Relaxed structures: P41212 Ti5Si4(100) on P-3m1 PtSe2(0001)

2 cells of Ti5Si4(100) on 13 of PtSe2(0001), with [01-1] along [7-5-20]; the film is strained by +0.7% and −4.1% in the plane and +0.9% along its normal. The learned potential PET-MAD placed the film on the substrate, for up to three pairs of terminations. DFT then relaxed up to 6 Å on each side of the interface, with the rest of the substrate held and the rest of the film rigid, and the same atoms of each slab alone.

The interface (39 Pt, 78 Se, 64 Si and 80 Ti atoms), relaxed in r2SCAN+rVV10:
261
Lattice="-3.7303 12.9221 0 -9.3257 -9.6915 0 0 0 40.96" pbc="T T F"
Se -9.32 -5.385 6.776
Se -5.59 -5.385 6.776
Se -11.185 -2.155 6.776
Se -7.455 -2.155 6.776
Se -3.725 -2.155 6.776
Se -9.32 1.076 6.776
Se -5.59 1.076 6.776
Se -1.86 1.076 6.776
Se -11.185 4.306 6.776
Se -7.455 4.306 6.776
Se -3.725 4.306 6.776
Se -5.59 7.537 6.776
Se -3.725 10.767 6.776
Pt -7.455 -6.462 8.081
Pt -9.32 -3.232 8.081
Pt -5.59 -3.232 8.081
Pt -11.186 -0.001 8.081
Pt -7.455 -0.001 8.081
Pt -3.725 -0.001 8.081
Pt -13.051 3.229 8.081
Pt -9.32 3.23 8.081
Pt -5.59 3.229 8.081
Pt -1.86 3.229 8.081
Pt -7.455 6.46 8.081
Pt -3.725 6.46 8.081
Pt -5.59 9.69 8.081
Se -9.323 -7.539 9.368
Se -7.458 -4.309 9.368
Se -9.323 -1.078 9.368
Se -5.593 -1.078 9.368
Se -1.862 -1.078 9.368
Se -11.188 2.152 9.368
Se -7.458 2.152 9.368
Se -3.728 2.153 9.368
Se -9.323 5.383 9.368
Se -5.593 5.383 9.368
Se -1.862 5.383 9.368
Se -7.458 8.614 9.368
Se -3.728 8.614 9.368
Se -9.326 -5.384 12.068
Se -5.595 -5.384 12.068
Se -11.191 -2.154 12.068
Se -7.461 -2.154 12.068
Se -3.73 -2.154 12.068
Se -9.326 1.077 12.068
Se -5.595 1.077 12.068
Se -1.865 1.077 12.068
Se -11.191 4.307 12.068
Se -7.461 4.307 12.068
Se -3.73 4.307 12.068
Se -5.595 7.538 12.068
Se -3.73 10.768 12.068
Pt -7.461 -6.461 13.37
Pt -9.326 -3.23 13.37
Pt -5.595 -3.23 13.37
Pt -11.191 0 13.37
Pt -7.461 0 13.37
Pt -3.73 0 13.37
Pt 0 0 13.37
Pt -9.326 3.231 13.37
Pt -5.595 3.23 13.37
Pt -1.865 3.23 13.37
Pt -7.461 6.461 13.37
Pt -3.73 6.461 13.37
Pt -5.595 9.692 13.37
Se -9.326 -7.538 14.673
Se -7.461 -4.307 14.673
Se -9.326 -1.077 14.673
Se -5.595 -1.077 14.673
Se -1.865 -1.077 14.673
Se -11.191 2.154 14.673
Se -7.461 2.154 14.673
Se -3.73 2.154 14.673
Se -9.326 5.384 14.673
Se -5.595 5.384 14.673
Se -1.865 5.384 14.673
Se -7.461 8.615 14.673
Se -3.73 8.615 14.673
Se -11.168 -2.2 17.005
Se -9.518 1.096 16.986
Se -3.699 10.678 16.998
Se -5.51 -5.343 17.114
Se -11.228 4.406 17.129
Se -7.342 -2.166 17.175
Se -5.625 0.942 17.174
Se -5.619 7.41 17.204
Se -9.44 -5.424 17.268
Se -3.724 -2.034 17.286
Se -7.446 4.327 17.252
Se -1.93 1.242 17.433
Se -3.866 4.308 17.385
Pt -13.024 3.196 18.145
Pt -11.232 -0.026 18.267
Pt -7.506 -0.012 18.313
Pt -9.429 3.162 18.273
Pt -5.549 9.647 18.346
Pt -7.502 -6.387 18.446
Pt -9.382 -3.194 18.375
Pt -5.517 -3.251 18.535
Pt -7.492 6.425 18.538
Pt -3.741 6.513 18.47
Pt -5.684 3.199 18.584
Pt -3.814 0.083 18.672
Pt -2.005 3.345 18.712
Se -9.391 -1.033 19.648
Se -7.499 -4.237 19.708
Se -1.534 -1.152 19.667
Se -7.62 2.049 19.657
Se -9.494 5.366 19.82
Se -7.309 8.593 19.788
Se -3.735 8.636 19.841
Se -1.936 5.633 19.915
Se -3.912 2.218 20.034
Se -5.263 -1.426 20.389
Se -9.625 -7.07 20.488
Se -6.088 5.594 20.592
Se -10.998 2.655 21
Ti -3.954 6.561 21.434
Ti -7.671 -5.805 21.669
Ti -3.073 -0.92 21.688
Si -8.859 6.664 21.671
Si -4.291 11.167 21.672
Ti -8.854 1.777 21.826
Ti -5.444 3.474 21.886
Ti -4.59 -3.818 21.992
Ti -9.202 -8.901 22.074
Ti -10.152 -1.372 22.116
Si -3.048 4.35 22.143
Si -7.776 -0.401 22.201
Ti -5.298 9.138 22.596
Si -9.212 -3.893 22.715
Si -4.555 0.988 22.731
Ti -9.951 4.409 22.66
Ti -10.22 -6.262 22.91
Ti -5.619 -1.378 22.925
Ti -6.922 5.939 23.029
Si -6.879 -3.765 23.104
Ti -11.582 1.124 23.101
Si -2.229 1.069 23.083
Si -7.658 3.37 23.239
Si -3.06 8.118 23.261
Si -8.071 -7.186 23.788
Si -3.414 -2.326 23.773
Si -4.51 5.215 23.76
Si -9.235 0.34 23.874
Ti -1.17 -1.045 24.018
Ti -5.849 -5.884 24.05
Ti -8.218 -1.976 24.156
Ti -6.643 1.13 24.174
Ti -3.543 2.872 24.162
Ti -1.942 5.952 24.205
Si -7.099 8.21 24.178
Si -11.714 3.387 24.299
Si -4.002 9.69 24.842
Si -8.614 4.865 24.859
Ti -8.456 -4.992 25.148
Ti -5.351 -3.37 25.107
Ti -0.695 1.461 25.097
Ti -10.972 -0.778 25.222
Ti -3.803 -0.157 25.152
Ti -9.445 2.415 25.244
Ti -6.256 4.096 25.196
Ti -4.804 7.239 25.231
Si -6.255 -1.08 25.471
Si -1.579 3.751 25.465
Si -9.527 -2.687 26.126
Si -4.859 2.152 26.116
Ti -7.764 6.851 26.143
Ti -12.441 1.972 26.166
Ti -10.811 5.205 26.195
Ti -6.165 10.049 26.2
Ti -3.766 4.642 26.328
Ti -8.433 -0.209 26.363
Si -7.21 2.124 26.527
Si -2.561 6.958 26.532
Si -6.366 -5.084 26.584
Si -1.705 -0.25 26.577
Si -9.462 -6.811 27.14
Si -4.799 -1.966 27.14
Si -10.59 0.681 27.219
Si -5.928 5.527 27.219
Ti -8.198 4.24 27.388
Ti -3.535 9.086 27.388
Ti -10.495 -4.521 27.545
Ti -7.393 -2.765 27.505
Ti -5.832 0.325 27.545
Ti -2.731 2.081 27.505
Si -10.639 3.056 27.582
Si -5.976 7.902 27.582
Si -9.158 6.371 28.244
Si -4.495 11.217 28.244
Ti -10.23 -1.538 28.523
Ti -8.674 1.728 28.517
Ti -5.568 3.308 28.523
Ti -4.011 6.574 28.517
Ti -9.252 -8.908 28.567
Ti -7.774 -5.762 28.572
Ti -4.589 -4.062 28.567
Ti -3.111 -0.917 28.572
Si -7.773 -0.577 28.845
Si -3.11 4.268 28.845
Si -9.184 -3.816 29.478
Si -4.521 1.03 29.478
Ti -9.972 4.395 29.532
Ti -5.309 9.24 29.532
Ti -11.619 1.206 29.577
Ti -6.956 6.052 29.577
Ti -10.274 -6.313 29.654
Ti -5.611 -1.467 29.654
Si -6.819 -3.786 29.844
Si -2.156 1.06 29.844
Si -7.637 3.439 29.965
Si -2.974 8.285 29.965
Si -8.133 -7.237 30.505
Si -3.47 -2.392 30.505
Si -9.264 0.258 30.525
Si -4.601 5.104 30.525
Ti -5.851 -5.922 30.718
Ti -1.188 -1.077 30.718
Ti -8.205 -2.014 30.942
Ti -6.671 1.108 30.877
Ti -3.542 2.832 30.942
Si -11.794 3.329 30.938
Ti -2.008 5.953 30.877
Si -7.132 8.175 30.938
Si -8.541 4.92 31.603
Si -3.878 9.766 31.603
Ti -8.464 -4.975 31.754
Ti -3.801 -0.129 31.754
Ti -9.399 2.407 31.832
Ti -4.736 7.253 31.832
Ti -5.388 -3.43 31.863
Ti -0.725 1.416 31.863
Ti -10.931 -0.791 32.047
Ti -6.268 4.055 32.047
Si -6.216 -1.066 32.142
Si -1.553 3.78 32.142
Ti -10.794 5.066 32.721
Ti -6.131 9.912 32.721
Si -9.523 -2.776 32.943
Si -4.86 2.07 32.943
Ti -12.443 2.103 32.965
Ti -7.78 6.949 32.965
Ti -8.396 -0.259 33.113
Ti -3.733 4.587 33.113
Si -6.479 -5.311 33.294
Si -1.816 -0.465 33.294
Si -7.329 2.052 33.376
Si -2.666 6.898 33.376
Si -9.244 -6.738 33.766
Ti -7.126 -2.748 33.839
Si -4.581 -1.892 33.766
Ti -2.463 2.098 33.839
Si -10.539 0.815 34.019
Si -5.876 5.661 34.019
Ti -8.231 4.352 34.067
Ti -3.568 9.198 34.067
Ti -10.529 -4.668 34.259
Ti -5.866 0.178 34.259
Si -10.447 3.135 34.264
Si -5.784 7.981 34.264

The strained slab of P41212 Ti5Si4(100) alone (64 Si and 80 Ti atoms), relaxed in r2SCAN+rVV10:
144
Lattice="-3.7303 12.9221 0 -9.3257 -9.6915 0 0 0 25.92" pbc="T T F"
Si -8.896 6.518 6.499
Si -4.234 11.364 6.499
Ti -7.597 -5.859 6.871
Ti -2.934 -1.014 6.871
Ti -9.21 1.814 6.991
Ti -4.547 6.66 6.991
Ti -9.138 -8.864 7.166
Ti -4.475 -4.019 7.167
Si -7.866 -0.295 7.185
Si -3.203 4.551 7.185
Ti -10.214 -1.344 7.313
Ti -5.551 3.502 7.313
Si -9.226 -3.888 7.694
Si -4.564 0.958 7.694
Ti -9.965 4.551 7.774
Ti -5.302 9.397 7.774
Ti -10.299 -6.218 7.969
Ti -5.637 -1.373 7.969
Si -6.844 -3.732 8.059
Si -2.181 1.114 8.059
Ti -11.687 1.101 8.173
Ti -7.024 5.947 8.173
Si -7.8 3.313 8.348
Si -3.137 8.159 8.348
Si -8.14 -7.15 8.902
Si -3.477 -2.304 8.902
Si -9.269 0.361 8.981
Si -4.605 5.207 8.982
Ti -5.849 -5.868 9.098
Ti -1.186 -1.022 9.098
Ti -8.244 -1.963 9.186
Ti -6.657 1.139 9.242
Ti -3.581 2.883 9.186
Ti -1.995 5.985 9.242
Si -11.713 3.391 9.334
Si -7.05 8.237 9.334
Si -8.676 4.886 9.979
Si -4.013 9.732 9.979
Ti -8.504 -4.963 10.196
Ti -5.394 -3.37 10.177
Ti -3.841 -0.117 10.196
Ti -0.731 1.476 10.177
Ti -11.001 -0.789 10.301
Ti -6.338 4.057 10.301
Ti -9.481 2.419 10.363
Ti -4.818 7.265 10.363
Si -6.281 -1.072 10.533
Si -1.618 3.774 10.533
Si -9.539 -2.685 11.186
Si -4.876 2.161 11.186
Ti -12.461 2.019 11.252
Ti -10.85 5.222 11.301
Ti -7.798 6.865 11.252
Ti -6.187 10.068 11.301
Ti -8.458 -0.206 11.439
Ti -3.795 4.639 11.439
Si -7.241 2.113 11.617
Si -2.578 6.959 11.617
Si -6.408 -5.087 11.652
Si -1.746 -0.241 11.652
Si -9.491 -6.806 12.227
Si -4.828 -1.96 12.227
Si -10.619 0.687 12.306
Si -5.957 5.532 12.306
Ti -8.227 4.246 12.476
Ti -3.564 9.091 12.476
Ti -10.524 -4.515 12.633
Ti -7.422 -2.759 12.593
Ti -5.861 0.331 12.633
Ti -2.76 2.086 12.593
Si -10.668 3.062 12.669
Si -6.005 7.908 12.669
Si -9.187 6.377 13.331
Si -4.524 11.223 13.331
Ti -10.259 -1.532 13.61
Ti -8.703 1.734 13.604
Ti -5.597 3.313 13.61
Ti -4.04 6.579 13.604
Ti -9.281 -8.902 13.655
Ti -7.803 -5.757 13.66
Ti -4.618 -4.057 13.655
Ti -3.14 -0.911 13.66
Si -7.802 -0.572 13.933
Si -3.139 4.274 13.933
Si -9.213 -3.81 14.565
Si -4.551 1.035 14.565
Ti -10.001 4.4 14.62
Ti -5.338 9.246 14.62
Ti -5.64 -1.461 14.742
Ti -11.648 1.212 14.664
Ti -0.977 3.384 14.742
Ti -6.985 6.057 14.664
Si -6.848 -3.78 14.932
Si -2.185 1.065 14.932
Si -7.666 3.445 15.053
Si -3.003 8.291 15.053
Si -8.162 -7.232 15.593
Si -3.499 -2.386 15.593
Si -9.293 0.264 15.612
Si -4.63 5.109 15.612
Ti -5.88 -5.917 15.805
Ti -1.217 -1.071 15.805
Ti -8.234 -2.009 16.03
Ti -6.7 1.113 15.965
Ti -3.571 2.837 16.03
Si -11.823 3.334 16.026
Ti -2.037 5.959 15.965
Si -7.161 8.18 16.026
Si -8.57 4.926 16.691
Si -3.907 9.771 16.691
Ti -8.493 -4.97 16.841
Ti -3.83 -0.124 16.841
Ti -9.428 2.413 16.92
Ti -4.765 7.259 16.92
Ti -5.417 -3.425 16.95
Ti -0.754 1.421 16.95
Ti -10.96 -0.785 17.135
Ti -6.297 4.061 17.135
Si -6.245 -1.06 17.23
Si -1.582 3.786 17.23
Ti -10.823 5.072 17.809
Ti -6.16 9.918 17.809
Si -9.552 -2.77 18.03
Si -4.889 2.076 18.03
Ti -12.472 2.109 18.052
Ti -7.809 6.954 18.052
Ti -8.425 -0.253 18.2
Ti -3.762 4.592 18.2
Si -6.508 -5.306 18.382
Si -1.845 -0.46 18.382
Si -7.358 2.057 18.463
Si -2.695 6.903 18.463
Si -9.273 -6.732 18.853
Ti -7.155 -2.742 18.927
Si -4.61 -1.886 18.853
Ti -2.492 2.104 18.927
Si -10.568 0.821 19.106
Si -5.905 5.667 19.106
Ti -8.26 4.358 19.155
Ti -3.597 9.204 19.155
Ti -10.558 -4.662 19.346
Ti -5.895 0.183 19.346
Si -10.476 3.141 19.351
Si -5.813 7.986 19.351

The interface (39 Pt, 78 Se, 64 Si and 80 Ti atoms), relaxed in r2SCAN+rVV10:
261
Lattice="-3.7303 12.9221 0 -9.3257 -9.6915 0 0 0 43.2" pbc="T T F"
Se -9.32 -5.385 7.403
Se -5.59 -5.385 7.403
Se -11.185 -2.155 7.403
Se -7.455 -2.155 7.403
Se -3.725 -2.155 7.403
Se -9.32 1.076 7.403
Se -5.59 1.076 7.403
Se -1.86 1.076 7.403
Se -11.185 4.306 7.403
Se -7.455 4.306 7.403
Se -3.725 4.306 7.403
Se -5.59 7.537 7.403
Se -3.725 10.767 7.403
Pt -7.455 -6.462 8.708
Pt -9.32 -3.232 8.708
Pt -5.59 -3.232 8.708
Pt -11.186 -0.001 8.708
Pt -7.455 -0.001 8.708
Pt -3.725 -0.001 8.708
Pt -13.051 3.229 8.708
Pt -9.32 3.23 8.708
Pt -5.59 3.229 8.708
Pt -1.86 3.229 8.708
Pt -7.455 6.46 8.708
Pt -3.725 6.46 8.708
Pt -5.59 9.69 8.708
Se -9.323 -7.539 9.994
Se -7.458 -4.309 9.994
Se -9.323 -1.078 9.994
Se -5.593 -1.078 9.994
Se -1.862 -1.078 9.994
Se -11.188 2.152 9.994
Se -7.458 2.152 9.994
Se -3.728 2.153 9.994
Se -9.323 5.383 9.994
Se -5.593 5.383 9.994
Se -1.862 5.383 9.994
Se -7.458 8.614 9.994
Se -3.728 8.614 9.994
Se -9.326 -5.384 12.694
Se -5.595 -5.384 12.694
Se -11.191 -2.154 12.694
Se -7.461 -2.154 12.694
Se -3.73 -2.154 12.694
Se -9.326 1.077 12.694
Se -5.595 1.077 12.694
Se -1.865 1.077 12.694
Se -11.191 4.307 12.694
Se -7.461 4.307 12.694
Se -3.73 4.307 12.694
Se -5.595 7.538 12.694
Se -3.73 10.768 12.694
Pt -7.461 -6.461 13.997
Pt -9.326 -3.23 13.997
Pt -5.595 -3.23 13.997
Pt -11.191 0 13.997
Pt -7.461 0 13.997
Pt -3.73 0 13.997
Pt 0 0 13.997
Pt -9.326 3.231 13.997
Pt -5.595 3.23 13.997
Pt -1.865 3.23 13.997
Pt -7.461 6.461 13.997
Pt -3.73 6.461 13.997
Pt -5.595 9.692 13.997
Se -9.326 -7.538 15.3
Se -7.461 -4.307 15.3
Se -9.326 -1.077 15.3
Se -5.595 -1.077 15.3
Se -1.865 -1.077 15.3
Se -11.191 2.154 15.3
Se -7.461 2.154 15.3
Se -3.73 2.154 15.3
Se -9.326 5.384 15.3
Se -5.595 5.384 15.3
Se -1.865 5.384 15.3
Se -7.461 8.615 15.3
Se -3.73 8.615 15.3
Se -7.394 -2.116 17.73
Se -9.218 1.131 17.701
Se -2.014 1.081 17.686
Se -9.382 -5.382 17.798
Se -5.503 -5.333 17.82
Se -3.761 -2.145 17.787
Se -5.63 1.131 17.839
Se -11.155 4.215 17.77
Se -7.371 4.388 17.902
Se -3.837 4.277 17.992
Se -3.738 10.662 17.999
Se -11.414 -2.245 18.177
Se -5.399 7.438 18.22
Pt -7.429 -6.45 18.968
Pt -0.033 -0.028 19.041
Pt -9.324 -3.236 19.092
Pt -5.624 -3.194 19.112
Pt -7.435 0.01 19.081
Pt -3.82 0.027 19.087
Pt -1.908 3.104 19.097
Pt -9.239 3.209 19.06
Pt -11.196 -0.039 19.232
Pt -7.434 6.484 19.247
Pt -5.735 9.699 19.176
Pt -5.65 3.187 19.289
Pt -3.706 6.294 19.679
Se -9.18 -7.558 20.276
Se -9.291 -1.08 20.297
Se -1.93 -0.948 20.362
Se -9.381 5.359 20.386
Se -7.521 -4.371 20.503
Se -5.627 -1.075 20.472
Se -7.531 2.083 20.539
Se -7.608 8.64 20.513
Se -3.784 2.09 20.643
Se -10.815 2.012 20.669
Se -1.8 4.961 20.77
Se -5.689 5.195 20.825
Se -4.657 9.386 21.402
Si -3.119 7.535 21.669
Ti -9.757 -2.892 21.951
Si -1.377 0.946 22.076
Ti -11.928 3.72 22.064
Ti -11.656 0.241 22.29
Ti -9.951 -6.304 22.396
Si -9.541 4.61 22.921
Ti -3.185 5.239 22.918
Ti -5.045 11.526 22.912
Si -7.576 -1.883 23.038
Ti -7.682 -4.423 23.118
Ti -9.54 2.052 23.091
Ti -3.347 1.502 23.321
Si -7.742 -7.047 23.403
Si -9.556 -0.65 23.408
Si -3.772 -1.265 23.534
Ti -5.064 7.953 23.472
Si -5.642 5.255 23.555
Si -11.994 2.237 24.042
Si -10.125 -4.215 24.063
Si -5.814 2.138 24.071
Si -7.645 8.595 24.054
Ti -2.252 7.676 24.183
Ti -7.513 0.349 24.377
Ti -0.365 1.225 24.359
Ti -9.375 6.817 24.366
Si -2.095 3.451 24.491
Si -3.866 9.914 24.548
Ti -5.802 -2.57 24.64
Ti -7.714 3.932 24.579
Si -2.254 -0.27 25.119
Si -4.085 6.204 25.153
Ti -8.985 -6.035 25.417
Ti -10.786 0.411 25.371
Ti -8.815 -2.449 25.469
Ti -4.694 0.2 25.46
Ti -10.695 4.007 25.457
Ti -6.566 6.672 25.467
Ti -4.512 3.665 25.553
Ti -6.346 10.1 25.59
Si -7.093 -4.458 25.723
Si -8.948 2.03 25.687
Si -6.83 -0.855 26.419
Ti -2.054 1.905 26.434
Si -8.708 5.606 26.407
Ti -3.905 8.362 26.44
Ti -1.979 5.494 26.489
Ti -3.846 11.952 26.469
Ti -4.759 -4.622 26.647
Ti -6.629 1.844 26.642
Si -6.626 4.489 26.84
Si -8.852 -7.999 26.881
Si -4.748 -1.969 26.855
Si -10.724 -1.547 26.851
Si -8.796 -4.507 27.406
Si -10.663 1.948 27.384
Si -4.292 1.614 27.502
Si -6.151 8.072 27.508
Ti -2.871 -0.591 27.677
Ti -4.74 5.868 27.68
Ti -6.882 -6.408 27.783
Ti -6.811 -2.961 27.807
Ti -8.75 0.051 27.771
Ti -8.682 3.499 27.803
Si -3.138 3.687 27.865
Si -5.003 10.148 27.865
Si -1.037 0.85 28.526
Si -2.902 7.311 28.526
Ti -3.631 -3.032 28.799
Ti -5.642 -0.186 28.805
Ti -5.496 3.429 28.799
Ti -7.507 6.275 28.805
Ti -9.944 -6.249 28.85
Ti -9.785 -2.777 28.855
Ti -11.81 0.212 28.85
Ti -11.65 3.684 28.855
Si -5.503 -4.651 29.128
Si -7.368 1.81 29.128
Si -7.653 -1.732 29.787
Si -9.518 4.729 29.787
Ti -3.077 5.178 29.821
Ti -4.942 11.639 29.821
Ti -3.125 1.589 29.87
Ti -4.99 8.05 29.87
Ti -7.835 -4.435 29.982
Ti -9.7 2.026 29.982
Si -7.853 -7.045 30.149
Si -9.718 -0.584 30.149
Si -3.727 -1.039 30.24
Si -5.592 5.423 30.24
Si -10.151 -4.256 30.812
Si -5.648 1.882 30.792
Si -12.016 2.205 30.812
Si -7.513 8.343 30.792
Ti -0.37 1.197 31.021
Ti -2.235 7.658 31.021
Ti -5.7 -2.653 31.133
Ti -7.565 3.808 31.133
Ti -7.659 0.36 31.203
Si -1.98 3.38 31.237
Ti -9.524 6.821 31.203
Si -3.845 9.841 31.237
Si -2.244 -0.173 31.915
Si -4.109 6.288 31.915
Ti -8.809 -2.413 32.06
Ti -10.674 4.047 32.06
Ti -8.939 -6.074 32.204
Ti -10.805 0.387 32.204
Ti -4.513 3.664 32.209
Ti -6.378 10.125 32.209
Ti -4.675 0.177 32.269
Ti -6.54 6.637 32.269
Si -7.107 -4.361 32.48
Si -8.972 2.1 32.48
Ti -2.045 5.357 33.037
Ti -3.91 11.818 33.037
Si -6.864 -0.937 33.15
Si -8.729 5.524 33.15
Ti -4.738 -4.637 33.324
Ti -6.603 1.824 33.324
Ti -1.947 1.995 33.258
Ti -3.813 8.456 33.258
Si -4.726 -2.019 33.529
Si -6.592 4.441 33.529
Si -8.843 -8.263 33.614
Si -10.708 -1.802 33.614
Si -8.911 -4.305 34.078
Si -10.776 2.156 34.078
Ti -6.993 -6.255 34.265
Ti -8.858 0.206 34.265
Si -4.208 1.671 34.341
Si -6.073 8.132 34.341
Ti -2.806 -0.553 34.429
Ti -4.671 5.908 34.429
Ti -6.772 -3.072 34.665
Ti -8.637 3.389 34.665
Si -3.247 3.814 34.685
Si -5.113 10.275 34.685
Ti -5.615 -0.217 35.241
Ti -7.48 6.244 35.241
Ti -3.842 -3.044 35.55
Ti -5.707 3.417 35.55
Si -5.502 -4.93 35.861
Si -7.367 1.531 35.861

The strained slab of P41212 Ti5Si4(100) alone (64 Si and 80 Ti atoms), relaxed in r2SCAN+rVV10:
144
Lattice="-3.7303 12.9221 0 -9.3257 -9.6915 0 0 0 28" pbc="T T F"
Si -1.187 1.098 6.886
Si -3.052 7.559 6.886
Ti -9.973 -2.839 7.264
Ti -11.839 3.623 7.264
Ti -9.929 -6.187 7.56
Ti -11.794 0.274 7.559
Ti -1.244 -1.138 8.124
Ti -3.11 5.323 8.124
Si -7.658 -1.9 8.154
Si -9.523 4.561 8.154
Ti -7.742 -4.417 8.367
Ti -9.607 2.044 8.368
Si -7.743 -7.057 8.47
Si -9.608 -0.596 8.47
Ti -3.135 1.353 8.544
Ti -5 7.814 8.544
Si -3.695 -1.262 8.732
Si -5.56 5.199 8.732
Si -5.772 2.11 9.208
Si -7.638 8.572 9.208
Si -10.13 -4.213 9.268
Si -11.995 2.248 9.268
Ti -7.52 0.344 9.532
Ti -0.368 1.22 9.473
Ti -9.385 6.805 9.532
Ti -2.233 7.681 9.473
Si -2.072 3.428 9.642
Si -3.937 9.889 9.642
Ti -5.81 -2.554 9.762
Ti -7.675 3.907 9.762
Si -2.21 -0.285 10.345
Si -4.075 6.176 10.345
Ti -8.947 -6.042 10.546
Ti -10.812 0.419 10.546
Ti -8.805 -2.45 10.614
Ti -4.668 0.199 10.624
Ti -10.67 4.011 10.613
Ti -6.533 6.66 10.624
Ti -4.483 3.633 10.746
Ti -6.349 10.094 10.746
Si -7.075 -4.45 10.888
Si -8.94 2.012 10.888
Si -6.821 -0.86 11.572
Ti -2.039 1.901 11.603
Si -8.686 5.601 11.572
Ti -3.904 8.362 11.603
Ti -1.972 5.497 11.674
Ti -3.837 11.959 11.674
Ti -4.751 -4.623 11.805
Ti -6.616 1.838 11.806
Si -8.846 -8.01 12.027
Si -4.741 -1.981 12.011
Si -10.711 -1.549 12.027
Si -6.606 4.48 12.011
Si -8.786 -4.519 12.573
Si -10.651 1.942 12.573
Si -4.279 1.605 12.673
Si -6.144 8.066 12.673
Ti -6.867 -6.414 12.947
Ti -2.867 -0.599 12.861
Ti -8.732 0.047 12.947
Ti -4.732 5.862 12.861
Ti -6.804 -2.965 12.975
Ti -8.669 3.496 12.975
Si -3.128 3.683 13.036
Si -4.993 10.144 13.036
Si -1.027 0.846 13.698
Si -2.893 7.307 13.698
Ti -9.935 -6.253 14.022
Ti -3.621 -3.036 13.971
Ti -9.775 -2.781 14.027
Ti -5.632 -0.19 13.977
Ti -11.8 0.208 14.022
Ti -5.486 3.425 13.971
Ti -11.64 3.679 14.027
Ti -7.497 6.271 13.977
Si -5.493 -4.655 14.299
Si -7.358 1.806 14.299
Si -7.643 -1.736 14.958
Ti -3.115 1.585 15.041
Si -9.508 4.725 14.958
Ti -3.068 5.174 14.993
Ti -4.98 8.046 15.041
Ti -4.933 11.635 14.993
Ti -7.825 -4.439 15.153
Ti -9.69 2.022 15.153
Si -7.843 -7.049 15.321
Si -9.708 -0.588 15.321
Si -3.717 -1.043 15.412
Si -5.582 5.418 15.412
Si -10.142 -4.26 15.983
Si -5.639 1.878 15.964
Si -12.007 2.201 15.983
Si -7.504 8.339 15.964
Ti -0.36 1.193 16.192
Ti -2.225 7.654 16.192
Ti -5.691 -2.657 16.305
Ti -7.556 3.804 16.305
Ti -7.649 0.356 16.375
Si -1.97 3.376 16.409
Ti -9.515 6.817 16.375
Si -3.835 9.837 16.409
Si -2.234 -0.177 17.087
Si -4.099 6.284 17.087
Ti -8.799 -2.418 17.232
Ti -10.664 4.043 17.232
Ti -8.93 -6.078 17.376
Ti -4.665 0.172 17.44
Ti -10.795 0.383 17.376
Ti -4.503 3.66 17.38
Ti -6.531 6.633 17.44
Ti -6.369 10.121 17.38
Si -7.097 -4.365 17.652
Si -8.962 2.096 17.652
Ti -2.035 5.353 18.209
Ti -3.9 11.814 18.209
Si -6.854 -0.941 18.322
Si -8.719 5.52 18.322
Ti -1.938 1.991 18.43
Ti -3.803 8.452 18.43
Ti -4.729 -4.641 18.496
Ti -6.594 1.82 18.496
Si -4.717 -2.024 18.701
Si -6.582 4.437 18.701
Si -8.834 -8.267 18.785
Si -10.699 -1.806 18.785
Si -8.901 -4.309 19.25
Si -10.766 2.152 19.25
Ti -6.984 -6.259 19.437
Ti -8.849 0.202 19.437
Si -4.198 1.667 19.513
Si -6.063 8.128 19.513
Ti -2.796 -0.557 19.6
Ti -4.661 5.904 19.6
Ti -6.762 -3.076 19.836
Ti -8.627 3.385 19.836
Si -3.238 3.81 19.857
Si -5.103 10.271 19.857
Ti -5.606 -0.221 20.412
Ti -7.471 6.24 20.412
Ti -3.832 -3.048 20.721
Ti -5.697 3.413 20.721
Si -5.493 -4.934 21.032
Si -7.358 1.527 21.032
